Relaxed structures: P4/nmm Bi2OS2(001) on I-42d CuInSe2(110)

6 cells of Bi2OS2(001) on 2 of CuInSe2(110), with [100] along [1-10]; the film is strained by +3.6% and −2.0% in the plane and −0.5% along its normal. The learned potential PET-MAD placed the film on the substrate, for up to three pairs of terminations. DFT then relaxed up to 6 Å on each side of the interface, with the rest of the substrate held and the rest of the film rigid, and the same atoms of each slab alone.

The interface (48 Bi, 22 Cu, 22 In, 24 O, 48 S and 44 Se atoms), relaxed in r2SCAN+rVV10:
208
Lattice="4.7131 6.689 0 -9.4933 6.689 0 0 0 61.44" pbc="T T F"
Se -6.941 7.616 6.736
Se 0.162 7.616 6.736
Se -2.388 4.078 6.903
Se -4.778 10.767 6.903
In -9.012 6.515 7.607
In -1.908 6.515 7.607
Cu -6.826 9.763 7.624
Cu 0.277 9.763 7.624
Cu -6.184 6.815 8.845
Cu 0.919 6.815 8.845
Se -5.91 4.343 8.948
Se 1.193 4.343 8.948
In -1.187 3.265 9.05
In -3.577 9.954 9.05
Se -3.761 7.378 9.18
Se 3.342 7.378 9.18
Se -7.209 7.451 10.949
Se -0.106 7.451 10.949
In -4.744 3.377 11.072
In 2.359 3.377 11.072
Cu -2.399 6.683 11.056
Cu 4.705 6.683 11.056
Se -2.302 4.273 11.206
Se -4.692 10.962 11.206
Se -1.115 0.937 12.997
Se -3.506 7.626 12.997
Cu -1.195 3.345 13.12
In -5.942 6.689 13.12
In 1.161 6.689 13.12
Cu -3.585 10.034 13.12
Se 1.099 4.08 13.244
Se -1.291 10.769 13.244
Se -2.453 4.08 15.042
Se -4.843 10.769 15.042
In 0 0 15.166
Cu -4.747 3.344 15.166
Cu 2.357 3.344 15.166
In -2.39 6.689 15.166
Se -7.057 7.626 15.29
Se 0.046 7.626 15.29
Se -5.862 4.282 17.088
Se 1.241 4.282 17.088
In -1.195 3.345 17.212
Cu -5.942 6.689 17.212
Cu 1.161 6.689 17.212
In -3.585 10.034 17.212
Se -3.648 7.424 17.335
Se 3.455 7.424 17.335
Se -7.199 7.424 19.134
Se -0.096 7.424 19.134
Cu 0 0 19.257
In -4.747 3.344 19.257
In 2.357 3.344 19.257
Cu -2.39 6.689 19.257
Se -2.31 4.282 19.381
Se -4.701 10.971 19.381
Se -1.115 0.937 21.179
Se -3.506 7.626 21.179
Cu -1.195 3.345 21.303
In -5.942 6.689 21.303
In 1.161 6.689 21.303
Cu -3.585 10.034 21.303
Se 1.099 4.08 21.427
Se -1.291 10.769 21.427
Se -2.542 4.129 23.141
Se -4.814 10.727 23.225
Cu -7.088 9.964 23.287
In -4.736 13.331 23.299
In -2.452 6.732 23.42
Se -0.021 7.699 23.408
Cu -4.841 3.433 23.46
Se -7.022 7.581 23.506
In -1.136 3.304 25.147
Se 1.258 4.291 25.137
Cu 1.131 6.673 25.213
Se -5.91 4.347 25.43
Se 3.417 7.414 25.393
In -3.613 10.021 25.436
Cu -5.997 6.776 25.561
Se -3.664 7.429 25.675
Cu -9.184 6.595 26.897
Se 0.039 7.261 27.229
Se -2.24 4.266 27.259
In 0.189 9.773 27.266
In 2.227 3.395 27.366
Cu -2.269 6.69 27.541
Se -7.16 7.51 27.534
Se -4.806 11.034 27.532
S 0.991 4.31 29.609
S -4.685 3.315 29.924
S -2.423 6.7 29.852
S 3.192 7.759 29.966
Bi 0.494 7.148 30.276
Bi -1.89 3.778 30.352
Bi -5.103 6.179 30.407
Bi -2.832 9.394 30.421
Bi -8.252 8.187 30.474
Bi -5.808 11.683 30.533
S -5.501 8.898 30.694
S -3.136 12.204 30.778
S 0.423 7.165 32.833
S -1.919 3.844 32.864
S -5.007 6.035 32.895
S -2.661 9.357 32.904
S -8.306 8.357 32.983
S -5.967 11.684 33.012
Bi 0.836 4.404 34.258
Bi -2.329 6.634 34.258
Bi 3.192 7.749 34.258
Bi -5.493 8.863 34.258
Bi 0.028 9.978 34.258
Bi -3.137 12.208 34.258
O -0.342 2.729 35.48
O -3.506 4.959 35.48
O -0.747 5.516 35.531
O 2.015 6.074 35.48
O -6.671 7.189 35.48
O -3.912 7.745 35.531
O -1.15 8.303 35.48
O 1.609 8.86 35.531
O -7.076 9.975 35.531
O -4.314 10.533 35.48
O -1.555 11.09 35.531
O -4.72 13.32 35.531
Bi -1.917 3.852 36.754
Bi -5.081 6.082 36.754
Bi 0.44 7.196 36.754
Bi -8.246 8.311 36.754
Bi -2.725 9.426 36.754
Bi -5.889 11.656 36.754
S 0.839 4.401 38.093
S -2.326 6.63 38.093
S 3.195 7.745 38.093
S -5.49 8.86 38.093
S 0.031 9.975 38.093
S -3.133 12.204 38.093
Bi 0.838 4.399 40.596
Bi -2.326 6.629 40.596
Bi 3.195 7.744 40.596
Bi -5.49 8.858 40.596
Bi 0.031 9.973 40.596
Bi -3.134 12.203 40.596
S -1.926 3.841 40.931
S -5.09 6.071 40.931
S 0.431 7.186 40.931
S -8.255 8.301 40.931
S -2.734 9.416 40.931
S -5.898 11.645 40.931
S 0.833 4.396 43.934
S -2.331 6.626 43.934
S 3.189 7.741 43.934
S -5.496 8.856 43.934
S 0.025 9.971 43.934
S -3.139 12.2 43.934
Bi -1.92 3.845 44.27
Bi -5.084 6.075 44.27
Bi 0.437 7.19 44.27
Bi -8.249 8.305 44.27
Bi -2.728 9.419 44.27
Bi -5.892 11.649 44.27
S -1.924 3.844 46.773
S -5.088 6.074 46.773
S 0.433 7.189 46.773
S -8.253 8.304 46.773
S -2.732 9.418 46.773
S -5.896 11.648 46.773
Bi 0.836 4.404 48.113
Bi -2.329 6.634 48.113
Bi 3.192 7.749 48.113
Bi -5.493 8.863 48.113
Bi 0.028 9.978 48.113
Bi -3.137 12.208 48.113
O -0.342 2.729 49.336
O -3.506 4.959 49.336
O 2.015 6.074 49.336
O -6.671 7.189 49.336
O -1.15 8.303 49.336
O -4.314 10.533 49.336
O -0.747 5.516 49.387
O -3.912 7.745 49.387
O 1.609 8.86 49.387
O -7.076 9.975 49.387
O -1.555 11.09 49.387
O -4.72 13.32 49.387
Bi -1.917 3.852 50.609
Bi -5.081 6.082 50.609
Bi 0.44 7.196 50.609
Bi -8.246 8.311 50.609
Bi -2.725 9.426 50.609
Bi -5.889 11.656 50.609
S 0.837 4.401 51.922
S -2.328 6.631 51.922
S 3.193 7.746 51.922
S -5.492 8.861 51.922
S 0.029 9.975 51.922
S -3.136 12.205 51.922
Bi 0.82 4.397 54.406
Bi -2.344 6.627 54.406
Bi 3.177 7.742 54.406
Bi -5.509 8.857 54.406
Bi 0.012 9.972 54.406
Bi -3.152 12.201 54.406
S -1.919 3.848 54.703
S -5.083 6.078 54.703
S 0.438 7.193 54.703
S -8.248 8.308 54.703
S -2.727 9.422 54.703
S -5.891 11.652 54.703

The strained slab of P4/nmm Bi2OS2(001) alone (48 Bi, 24 O and 48 S atoms), relaxed in r2SCAN+rVV10:
120
Lattice="4.7131 6.689 0 -9.4933 6.689 0 0 0 38.4" pbc="T T F"
S -1.434 1.155 6.913
S -4.6 3.385 6.91
S 0.923 4.503 6.912
S -7.763 5.615 6.912
S -2.241 6.732 6.91
S -5.407 8.959 6.913
Bi -1.952 3.792 7.236
Bi -5.115 6.021 7.24
Bi 0.405 7.136 7.24
Bi -8.282 8.252 7.24
Bi -2.761 9.366 7.239
Bi -5.924 11.595 7.24
S -1.915 3.832 9.723
S -5.081 6.065 9.726
S 0.443 7.175 9.725
S -8.245 8.293 9.725
S -2.724 9.408 9.724
S -5.888 11.639 9.725
Bi 0.843 4.394 11.046
Bi -2.321 6.623 11.046
Bi 3.2 7.738 11.046
Bi -5.486 8.853 11.046
Bi 0.035 9.968 11.046
Bi -3.129 12.197 11.046
O -0.335 2.719 12.268
O -3.499 4.949 12.268
O -0.74 5.505 12.319
O 2.022 6.063 12.268
O -6.663 7.178 12.268
O -3.905 7.735 12.319
O -1.143 8.293 12.268
O 1.617 8.85 12.319
O -7.069 9.965 12.319
O -4.307 10.523 12.268
O -1.548 11.08 12.319
O -4.712 13.309 12.319
Bi -1.909 3.841 13.541
Bi -5.074 6.071 13.541
Bi 0.447 7.186 13.541
Bi -8.238 8.301 13.541
Bi -2.717 9.416 13.541
Bi -5.882 11.645 13.541
S 0.846 4.39 14.88
S -2.318 6.62 14.88
S 3.203 7.735 14.88
S -5.483 8.849 14.88
S 0.038 9.964 14.88
S -3.126 12.194 14.88
Bi 0.846 4.388 17.384
Bi -2.319 6.618 17.384
Bi 3.202 7.733 17.384
Bi -5.483 8.848 17.384
Bi 0.038 9.963 17.384
Bi -3.127 12.192 17.384
S -1.919 3.831 17.719
S -5.083 6.061 17.719
S 0.438 7.176 17.719
S -8.247 8.29 17.719
S -2.726 9.405 17.719
S -5.891 11.635 17.719
S 0.84 4.386 20.722
S -2.324 6.616 20.722
S 3.197 7.73 20.722
S -5.489 8.845 20.722
S 0.032 9.96 20.722
S -3.132 12.19 20.722
Bi -1.913 3.835 21.057
Bi -5.077 6.065 21.057
Bi 0.444 7.179 21.057
Bi -8.241 8.294 21.057
Bi -2.72 9.409 21.057
Bi -5.885 11.639 21.057
S -1.917 3.834 23.561
S -5.081 6.064 23.561
S 0.44 7.178 23.561
S -8.245 8.293 23.561
S -2.725 9.408 23.561
S -5.889 11.638 23.561
Bi 0.843 4.394 24.901
Bi -2.321 6.623 24.901
Bi 3.2 7.738 24.901
Bi -5.486 8.853 24.901
Bi 0.035 9.968 24.901
Bi -3.129 12.197 24.901
O -0.335 2.719 26.123
O -3.499 4.949 26.123
O 2.022 6.063 26.123
O -6.663 7.178 26.123
O -1.143 8.293 26.123
O -4.307 10.523 26.123
O -0.74 5.505 26.175
O -3.905 7.735 26.175
O 1.617 8.85 26.175
O -7.069 9.965 26.175
O -1.548 11.08 26.175
O -4.712 13.309 26.175
Bi -1.909 3.841 27.397
Bi -5.074 6.071 27.397
Bi 0.447 7.186 27.397
Bi -8.238 8.301 27.397
Bi -2.717 9.416 27.397
Bi -5.882 11.645 27.397
S 0.844 4.391 28.709
S -2.321 6.62 28.709
S 3.2 7.735 28.709
S -5.485 8.85 28.709
S 0.036 9.965 28.709
S -3.128 12.195 28.709
Bi 0.827 4.387 31.194
Bi -2.337 6.617 31.194
Bi 3.184 7.731 31.194
Bi -5.501 8.846 31.194
Bi 0.02 9.961 31.194
Bi -3.145 12.191 31.194
S -1.912 3.838 31.49
S -5.076 6.068 31.49
S 0.445 7.182 31.49
S -8.241 8.297 31.49
S -2.72 9.412 31.49
S -5.884 11.642 31.49
